Relaxed crystal structures

Mg15Hf48FeN16 (Fmm2), relaxed in r2SCAN:
{"group": "Fmm2", "cell": {"a": 13.067, "b": 18.291, "c": 23.593}, "sites": [["Mg", "4a", 0, 0, 0], ["Mg", "8b", 0.25, 0.25, 0.246], ["Mg", "8c", 0, 0.2497, 0.7464], ["Mg", "8d", 0.1238, 0, 0.7506], ["Mg", "8d", 0.1263, 0, 0.2501], ["Mg", "8d", 0.2462, 0, 0.0012], ["Mg", "16e", 0.1236, 0.2484, 0.4964], ["Hf", "4a", 0, 0, 0.3574], ["Hf", "4a", 0, 0, 0.861], ["Hf", "8b", 0.25, 0.25, 0.3881], ["Hf", "8c", 0, 0.1102, 0.1856], ["Hf", "8c", 0, 0.1099, 0.6843], ["Hf", "8c", 0, 0.135, 0.5592], ["Hf", "8c", 0, 0.14, 0.0622], ["Hf", "8c", 0, 0.2494, 0.3873], ["Hf", "8d", 0.1224, 0, 0.1103], ["Hf", "8d", 0.1219, 0, 0.6059], ["Hf", "8d", 0.2495, 0, 0.8596], ["Hf", "16e", 0.1217, 0.1025, 0.4369], ["Hf", "16e", 0.1254, 0.1405, 0.3126], ["Hf", "16e", 0.125, 0.1406, 0.8118], ["Hf", "16e", 0.1246, 0.2492, 0.6363], ["Hf", "16e", 0.1257, 0.1109, 0.9352], ["Hf", "16e", 0.2486, 0.1411, 0.0614], ["Hf", "16e", 0.2496, 0.1093, 0.6848], ["Fe", "4a", 0, 0, 0.5055], ["N", "8c", 0, 0.1239, 0.3738], ["N", "8c", 0, 0.1256, 0.8737], ["N", "16e", 0.1251, 0.124, 0.6226], ["N", "16e", 0.1253, 0.125, 0.1237], ["N", "16e", 0.2493, 0.1249, 0.374]]}

Mg15Hf48FeN16 (Fmm2), no spin, relaxed in r2SCAN:
{"group": "Fmm2", "cell": {"a": 13.081, "b": 18.253, "c": 23.533}, "sites": [["Mg", "4a", 0, 0, 0], ["Mg", "8b", 0.25, 0.25, 0.246], ["Mg", "8c", 0, 0.2494, 0.7465], ["Mg", "8d", 0.123, 0, 0.751], ["Mg", "8d", 0.1275, 0, 0.2501], ["Mg", "8d", 0.2437, 0, 0.0016], ["Mg", "16e", 0.123, 0.2473, 0.4967], ["Hf", "4a", 0, 0, 0.3561], ["Hf", "4a", 0, 0, 0.8621], ["Hf", "8b", 0.25, 0.25, 0.3894], ["Hf", "8c", 0, 0.1101, 0.1863], ["Hf", "8c", 0, 0.1099, 0.684], ["Hf", "8c", 0, 0.1328, 0.5576], ["Hf", "8c", 0, 0.1404, 0.0626], ["Hf", "8c", 0, 0.2491, 0.3884], ["Hf", "8d", 0.1209, 0, 0.1104], ["Hf", "8d", 0.1196, 0, 0.6032], ["Hf", "8d", 0.2496, 0, 0.8599], ["Hf", "16e", 0.1193, 0.0983, 0.4383], ["Hf", "16e", 0.1257, 0.1409, 0.3132], ["Hf", "16e", 0.1248, 0.141, 0.812], ["Hf", "16e", 0.1233, 0.2488, 0.6367], ["Hf", "16e", 0.1263, 0.1116, 0.9358], ["Hf", "16e", 0.2472, 0.1426, 0.0615], ["Hf", "16e", 0.249, 0.1087, 0.6849], ["Fe", "4a", 0, 0, 0.5037], ["N", "8c", 0, 0.1239, 0.3738], ["N", "8c", 0, 0.126, 0.8741], ["N", "16e", 0.1254, 0.1235, 0.622], ["N", "16e", 0.1258, 0.1249, 0.1242], ["N", "16e", 0.249, 0.1252, 0.3745]]}

Mg15Hf48GeN16 (Fmm2), relaxed in r2SCAN:
{"group": "Fmm2", "cell": {"a": 13.087, "b": 18.3, "c": 23.535}, "sites": [["Mg", "4a", 0, 0, 0], ["Mg", "8b", 0.25, 0.25, 0.2463], ["Mg", "8c", 0, 0.2493, 0.7465], ["Mg", "8d", 0.1236, 0, 0.751], ["Mg", "8d", 0.1265, 0, 0.2505], ["Mg", "8d", 0.2432, 0, 0.0005], ["Mg", "16e", 0.1238, 0.2479, 0.497], ["Hf", "4a", 0, 0, 0.3576], ["Hf", "4a", 0, 0, 0.8616], ["Hf", "8b", 0.25, 0.25, 0.3883], ["Hf", "8c", 0, 0.1089, 0.6835], ["Hf", "8c", 0, 0.1097, 0.1858], ["Hf", "8c", 0, 0.1364, 0.559], ["Hf", "8c", 0, 0.1405, 0.062], ["Hf", "8c", 0, 0.2489, 0.388], ["Hf", "8d", 0.1238, 0, 0.11], ["Hf", "8d", 0.1239, 0, 0.6049], ["Hf", "8d", 0.2487, 0, 0.8601], ["Hf", "16e", 0.124, 0.1042, 0.4372], ["Hf", "16e", 0.1242, 0.2494, 0.6368], ["Hf", "16e", 0.1252, 0.1115, 0.9358], ["Hf", "16e", 0.125, 0.1404, 0.8122], ["Hf", "16e", 0.125, 0.1405, 0.313], ["Hf", "16e", 0.2478, 0.1418, 0.0617], ["Hf", "16e", 0.249, 0.109, 0.6848], ["Ge", "4a", 0, 0, 0.5013], ["N", "8c", 0, 0.1232, 0.3747], ["N", "8c", 0, 0.126, 0.8739], ["N", "16e", 0.125, 0.1241, 0.622], ["N", "16e", 0.1249, 0.125, 0.1241], ["N", "16e", 0.2494, 0.125, 0.3744]]}

Mg15Hf48CrN16 (Fmm2), relaxed in r2SCAN:
{"group": "Fmm2", "cell": {"a": 13.055, "b": 18.344, "c": 23.622}, "sites": [["Mg", "4a", 0, 0, 0], ["Mg", "8b", 0.25, 0.25, 0.2459], ["Mg", "8c", 0, 0.25, 0.2462], ["Mg", "8d", 0.1241, 0, 0.7501], ["Mg", "8d", 0.1258, 0, 0.2499], ["Mg", "8d", 0.2497, 0, 0.0007], ["Mg", "16e", 0.1241, 0.2491, 0.4962], ["Hf", "4a", 0, 0, 0.3587], ["Hf", "4a", 0, 0, 0.8605], ["Hf", "8b", 0.25, 0.25, 0.3873], ["Hf", "8c", 0, 0.11, 0.1852], ["Hf", "8c", 0, 0.1109, 0.6846], ["Hf", "8c", 0, 0.1357, 0.5597], ["Hf", "8c", 0, 0.1399, 0.0619], ["Hf", "8c", 0, 0.2498, 0.8865], ["Hf", "8d", 0.1216, 0, 0.608], ["Hf", "8d", 0.1233, 0, 0.11], ["Hf", "8d", 0.2498, 0, 0.3597], ["Hf", "16e", 0.122, 0.1059, 0.4357], ["Hf", "16e", 0.1249, 0.1403, 0.8115], ["Hf", "16e", 0.1248, 0.2495, 0.6361], ["Hf", "16e", 0.1259, 0.1104, 0.935], ["Hf", "16e", 0.1256, 0.1402, 0.3118], ["Hf", "16e", 0.249, 0.1406, 0.0613], ["Hf", "16e", 0.2497, 0.1098, 0.6847], ["Cr", "4a", 0, 0, 0.5012], ["N", "8c", 0, 0.1252, 0.3727], ["N", "8c", 0, 0.125, 0.8735], ["N", "16e", 0.1254, 0.1249, 0.1234], ["N", "16e", 0.125, 0.1245, 0.6227], ["N", "16e", 0.2496, 0.125, 0.3734]]}

Mg15Hf48FeN16 (Fmm2), relaxed in PBEsol:
{"group": "Fmm2", "cell": {"a": 12.971, "b": 18.114, "c": 23.495}, "sites": [["Mg", "4a", 0, 0, 0], ["Mg", "8b", 0.25, 0.25, 0.2453], ["Mg", "8c", 0, 0.2494, 0.7458], ["Mg", "8d", 0.1233, 0, 0.7505], ["Mg", "8d", 0.127, 0, 0.25], ["Mg", "8d", 0.2455, 0, 0.0014], ["Mg", "16e", 0.1232, 0.2476, 0.496], ["Hf", "4a", 0, 0, 0.3568], ["Hf", "4a", 0, 0, 0.8615], ["Hf", "8b", 0.25, 0.25, 0.3882], ["Hf", "8c", 0, 0.1102, 0.1854], ["Hf", "8c", 0, 0.1102, 0.6834], ["Hf", "8c", 0, 0.1325, 0.5577], ["Hf", "8c", 0, 0.14, 0.0622], ["Hf", "8c", 0, 0.2492, 0.3872], ["Hf", "8d", 0.1214, 0, 0.6048], ["Hf", "8d", 0.1225, 0, 0.1104], ["Hf", "8d", 0.2494, 0, 0.8597], ["Hf", "16e", 0.1206, 0.1003, 0.4369], ["Hf", "16e", 0.1238, 0.2489, 0.6355], ["Hf", "16e", 0.1255, 0.1408, 0.3128], ["Hf", "16e", 0.125, 0.1406, 0.8121], ["Hf", "16e", 0.126, 0.1112, 0.935], ["Hf", "16e", 0.2477, 0.1416, 0.0613], ["Hf", "16e", 0.2493, 0.1093, 0.6841], ["Fe", "4a", 0, 0, 0.5048], ["N", "8c", 0, 0.1239, 0.3735], ["N", "8c", 0, 0.1257, 0.8737], ["N", "16e", 0.1251, 0.1238, 0.6216], ["N", "16e", 0.1252, 0.125, 0.1236], ["N", "16e", 0.2488, 0.1248, 0.3742]]}

Mg15Hf48GeN16 (Fmm2), relaxed in PBEsol:
{"group": "Fmm2", "cell": {"a": 12.984, "b": 18.154, "c": 23.485}, "sites": [["Mg", "4a", 0, 0, 0], ["Mg", "8b", 0.25, 0.25, 0.2459], ["Mg", "8c", 0, 0.2492, 0.746], ["Mg", "8d", 0.1235, 0, 0.7511], ["Mg", "8d", 0.1268, 0, 0.2505], ["Mg", "8d", 0.2437, 0, 0.0005], ["Mg", "16e", 0.1239, 0.2479, 0.4968], ["Hf", "4a", 0, 0, 0.3577], ["Hf", "4a", 0, 0, 0.8622], ["Hf", "8b", 0.25, 0.25, 0.3878], ["Hf", "8c", 0, 0.1092, 0.6831], ["Hf", "8c", 0, 0.11, 0.1853], ["Hf", "8c", 0, 0.1359, 0.559], ["Hf", "8c", 0, 0.1403, 0.0621], ["Hf", "8c", 0, 0.249, 0.3876], ["Hf", "8d", 0.1239, 0, 0.1103], ["Hf", "8d", 0.1242, 0, 0.6055], ["Hf", "8d", 0.2485, 0, 0.8605], ["Hf", "16e", 0.1235, 0.1041, 0.4365], ["Hf", "16e", 0.1242, 0.2494, 0.636], ["Hf", "16e", 0.1253, 0.1119, 0.9355], ["Hf", "16e", 0.1251, 0.1404, 0.3131], ["Hf", "16e", 0.125, 0.1401, 0.8125], ["Hf", "16e", 0.2476, 0.1413, 0.0618], ["Hf", "16e", 0.249, 0.1093, 0.6843], ["Ge", "4a", 0, 0, 0.5016], ["N", "8c", 0, 0.1235, 0.3744], ["N", "8c", 0, 0.1259, 0.8739], ["N", "16e", 0.1248, 0.1242, 0.6217], ["N", "16e", 0.1248, 0.125, 0.124], ["N", "16e", 0.2492, 0.125, 0.3744]]}

Mg15Hf48MnN16 (Fmm2), relaxed in r2SCAN:
{"group": "Fmm2", "cell": {"a": 13.056, "b": 18.352, "c": 23.603}, "sites": [["Mg", "4a", 0, 0, 0], ["Mg", "8b", 0.25, 0.25, 0.2461], ["Mg", "8c", 0, 0.2499, 0.7463], ["Mg", "8d", 0.1243, 0, 0.7504], ["Mg", "8d", 0.1254, 0, 0.2503], ["Mg", "8d", 0.2491, 0, 0.0006], ["Mg", "16e", 0.1241, 0.2494, 0.4965], ["Hf", "4a", 0, 0, 0.3599], ["Hf", "4a", 0, 0, 0.8606], ["Hf", "8b", 0.25, 0.25, 0.3873], ["Hf", "8c", 0, 0.1102, 0.1853], ["Hf", "8c", 0, 0.1105, 0.6846], ["Hf", "8c", 0, 0.136, 0.5597], ["Hf", "8c", 0, 0.1397, 0.062], ["Hf", "8c", 0, 0.25, 0.3867], ["Hf", "8d", 0.1223, 0, 0.6077], ["Hf", "8d", 0.1236, 0, 0.1101], ["Hf", "8d", 0.25, 0, 0.3602], ["Hf", "16e", 0.1225, 0.1068, 0.4361], ["Hf", "16e", 0.1254, 0.1401, 0.3121], ["Hf", "16e", 0.125, 0.1401, 0.8117], ["Hf", "16e", 0.1248, 0.2495, 0.6361], ["Hf", "16e", 0.1255, 0.1106, 0.9351], ["Hf", "16e", 0.2492, 0.1405, 0.0614], ["Hf", "16e", 0.2497, 0.1097, 0.6848], ["Mn", "4a", 0, 0, 0.5007], ["N", "8c", 0, 0.1251, 0.3732], ["N", "8c", 0, 0.1251, 0.8736], ["N", "16e", 0.1249, 0.1244, 0.6228], ["N", "16e", 0.1253, 0.1249, 0.1235], ["N", "16e", 0.2497, 0.125, 0.3737]]}

Mg15Hf48ZnN16 (Fmm2), relaxed in r2SCAN:
{"group": "Fmm2", "cell": {"a": 13.071, "b": 18.328, "c": 23.576}, "sites": [["Mg", "4a", 0, 0, 0], ["Mg", "8b", 0.25, 0.25, 0.2461], ["Mg", "8c", 0, 0.2496, 0.7462], ["Mg", "8d", 0.1242, 0, 0.7504], ["Mg", "8d", 0.1255, 0, 0.2502], ["Mg", "8d", 0.2475, 0, 0.0005], ["Mg", "16e", 0.1241, 0.2489, 0.4964], ["Hf", "4a", 0, 0, 0.3592], ["Hf", "4a", 0, 0, 0.8607], ["Hf", "8b", 0.25, 0.25, 0.3874], ["Hf", "8c", 0, 0.1094, 0.6839], ["Hf", "8c", 0, 0.1101, 0.1852], ["Hf", "8c", 0, 0.1371, 0.5596], ["Hf", "8c", 0, 0.1402, 0.0617], ["Hf", "8c", 0, 0.2493, 0.3872], ["Hf", "8d", 0.1244, 0, 0.11], ["Hf", "8d", 0.1243, 0, 0.6071], ["Hf", "8d", 0.2494, 0, 0.8599], ["Hf", "16e", 0.124, 0.1064, 0.4362], ["Hf", "16e", 0.1241, 0.2494, 0.6362], ["Hf", "16e", 0.1253, 0.1106, 0.9352], ["Hf", "16e", 0.125, 0.1402, 0.3123], ["Hf", "16e", 0.1251, 0.1402, 0.8118], ["Hf", "16e", 0.2487, 0.1408, 0.0614], ["Hf", "16e", 0.2495, 0.1095, 0.6847], ["Zn", "4a", 0, 0, 0.5008], ["N", "8c", 0, 0.124, 0.3741], ["N", "8c", 0, 0.1255, 0.8735], ["N", "16e", 0.125, 0.1243, 0.6222], ["N", "16e", 0.125, 0.1251, 0.1235], ["N", "16e", 0.2495, 0.1249, 0.3739]]}

Mg15Hf48AuN16 (Fmm2), relaxed in r2SCAN:
{"group": "Fmm2", "cell": {"a": 13.071, "b": 18.325, "c": 23.606}, "sites": [["Mg", "4a", 0, 0, 0], ["Mg", "8b", 0.25, 0.25, 0.2461], ["Mg", "8c", 0, 0.2497, 0.7461], ["Mg", "8d", 0.1241, 0, 0.75], ["Mg", "8d", 0.126, 0, 0.2496], ["Mg", "8d", 0.2493, 0, 0.0008], ["Mg", "16e", 0.124, 0.2486, 0.4958], ["Hf", "4a", 0, 0, 0.3578], ["Hf", "4a", 0, 0, 0.8604], ["Hf", "8b", 0.25, 0.25, 0.387], ["Hf", "8c", 0, 0.11, 0.185], ["Hf", "8c", 0, 0.1099, 0.6841], ["Hf", "8c", 0, 0.1376, 0.5599], ["Hf", "8c", 0, 0.1405, 0.0615], ["Hf", "8c", 0, 0.2492, 0.3869], ["Hf", "8d", 0.125, 0, 0.1098], ["Hf", "8d", 0.125, 0, 0.6084], ["Hf", "8d", 0.2494, 0, 0.8592], ["Hf", "16e", 0.124, 0.1057, 0.4352], ["Hf", "16e", 0.1237, 0.2494, 0.6364], ["Hf", "16e", 0.1252, 0.1404, 0.3116], ["Hf", "16e", 0.125, 0.1402, 0.8117], ["Hf", "16e", 0.1257, 0.1103, 0.935], ["Hf", "16e", 0.2483, 0.1415, 0.0614], ["Hf", "16e", 0.2496, 0.1097, 0.6846], ["Au", "4a", 0, 0, 0.4998], ["N", "8c", 0, 0.1239, 0.3735], ["N", "8c", 0, 0.1254, 0.8734], ["N", "16e", 0.125, 0.1244, 0.6219], ["N", "16e", 0.1249, 0.1251, 0.1233], ["N", "16e", 0.2496, 0.1249, 0.3735]]}

Mg15Hf48SnN16 (Fmm2), relaxed in r2SCAN:
{"group": "Fmm2", "cell": {"a": 13.08, "b": 18.374, "c": 23.607}, "sites": [["Mg", "4a", 0, 0, 0], ["Mg", "8b", 0.25, 0.25, 0.2465], ["Mg", "8c", 0, 0.2499, 0.7464], ["Mg", "8d", 0.1245, 0, 0.7504], ["Mg", "8d", 0.1256, 0, 0.2502], ["Mg", "8d", 0.2465, 0, 0.9999], ["Mg", "16e", 0.1248, 0.2492, 0.4966], ["Hf", "4a", 0, 0, 0.3593], ["Hf", "4a", 0, 0, 0.8607], ["Hf", "8b", 0.25, 0.25, 0.3868], ["Hf", "8c", 0, 0.1098, 0.1851], ["Hf", "8c", 0, 0.1099, 0.6844], ["Hf", "8c", 0, 0.1395, 0.5609], ["Hf", "8c", 0, 0.1403, 0.0616], ["Hf", "8c", 0, 0.2495, 0.3871], ["Hf", "8d", 0.1252, 0, 0.1099], ["Hf", "8d", 0.1259, 0, 0.6089], ["Hf", "8d", 0.2489, 0, 0.8601], ["Hf", "16e", 0.1251, 0.1109, 0.9352], ["Hf", "16e", 0.125, 0.1398, 0.312], ["Hf", "16e", 0.1248, 0.14, 0.8118], ["Hf", "16e", 0.1247, 0.2498, 0.6367], ["Hf", "16e", 0.1259, 0.1089, 0.4353], ["Hf", "16e", 0.2486, 0.1408, 0.0618], ["Hf", "16e", 0.2497, 0.1098, 0.6849], ["Sn", "4a", 0, 0, 0.5003], ["N", "8c", 0, 0.1244, 0.3738], ["N", "8c", 0, 0.1255, 0.8734], ["N", "16e", 0.1248, 0.125, 0.1236], ["N", "16e", 0.1249, 0.1248, 0.6226], ["N", "16e", 0.2498, 0.1252, 0.8734]]}

Mg15Hf48InN16 (Fmm2), relaxed in r2SCAN:
{"group": "Fmm2", "cell": {"a": 13.071, "b": 18.385, "c": 23.629}, "sites": [["Mg", "4a", 0, 0, 0], ["Mg", "8b", 0.25, 0.25, 0.2464], ["Mg", "8c", 0, 0.25, 0.2463], ["Mg", "8d", 0.1253, 0, 0.25], ["Mg", "8d", 0.1248, 0, 0.7502], ["Mg", "8d", 0.2483, 0, 0.9999], ["Mg", "16e", 0.1249, 0.2496, 0.4964], ["Hf", "4a", 0, 0, 0.3597], ["Hf", "4a", 0, 0, 0.8604], ["Hf", "8b", 0.25, 0.25, 0.3863], ["Hf", "8c", 0, 0.11, 0.1849], ["Hf", "8c", 0, 0.11, 0.6845], ["Hf", "8c", 0, 0.1401, 0.0615], ["Hf", "8c", 0, 0.1398, 0.5611], ["Hf", "8c", 0, 0.2496, 0.3867], ["Hf", "8d", 0.1254, 0, 0.11], ["Hf", "8d", 0.1262, 0, 0.6098], ["Hf", "8d", 0.2493, 0, 0.86], ["Hf", "16e", 0.1251, 0.1105, 0.935], ["Hf", "16e", 0.125, 0.1398, 0.3117], ["Hf", "16e", 0.1249, 0.1399, 0.8116], ["Hf", "16e", 0.1247, 0.2498, 0.6364], ["Hf", "16e", 0.1257, 0.1096, 0.4349], ["Hf", "16e", 0.2491, 0.1404, 0.0617], ["Hf", "16e", 0.2499, 0.1101, 0.6848], ["In", "4a", 0, 0, 0.5003], ["N", "8c", 0, 0.1246, 0.3735], ["N", "8c", 0, 0.1253, 0.8732], ["N", "16e", 0.1248, 0.125, 0.1233], ["N", "16e", 0.1248, 0.1248, 0.6227], ["N", "16e", 0.2498, 0.1251, 0.8732]]}

Mg15Hf48BiN16 (Fmm2), relaxed in r2SCAN:
{"group": "Fmm2", "cell": {"a": 13.089, "b": 18.371, "c": 23.643}, "sites": [["Mg", "4a", 0, 0, 0], ["Mg", "8b", 0.25, 0.25, 0.2467], ["Mg", "8c", 0, 0.2499, 0.7466], ["Mg", "8d", 0.1245, 0, 0.7504], ["Mg", "8d", 0.1264, 0, 0.2499], ["Mg", "8d", 0.244, 0, 0.0001], ["Mg", "16e", 0.125, 0.2488, 0.4964], ["Hf", "4a", 0, 0, 0.3572], ["Hf", "4a", 0, 0, 0.8607], ["Hf", "8b", 0.25, 0.25, 0.3866], ["Hf", "8c", 0, 0.1095, 0.1852], ["Hf", "8c", 0, 0.11, 0.6846], ["Hf", "8c", 0, 0.1405, 0.0617], ["Hf", "8c", 0, 0.1412, 0.562], ["Hf", "8c", 0, 0.2492, 0.387], ["Hf", "8d", 0.1256, 0, 0.1101], ["Hf", "8d", 0.1273, 0, 0.6098], ["Hf", "8d", 0.2486, 0, 0.8598], ["Hf", "16e", 0.1249, 0.1113, 0.9351], ["Hf", "16e", 0.1251, 0.1399, 0.3118], ["Hf", "16e", 0.1247, 0.14, 0.8118], ["Hf", "16e", 0.1248, 0.2499, 0.1373], ["Hf", "16e", 0.1272, 0.1092, 0.4346], ["Hf", "16e", 0.2483, 0.1413, 0.0621], ["Hf", "16e", 0.2496, 0.11, 0.685], ["Bi", "4a", 0, 0, 0.5006], ["N", "8c", 0, 0.1236, 0.3737], ["N", "8c", 0, 0.1256, 0.8733], ["N", "16e", 0.1245, 0.125, 0.1237], ["N", "16e", 0.1251, 0.125, 0.6227], ["N", "16e", 0.2495, 0.1253, 0.8731]]}
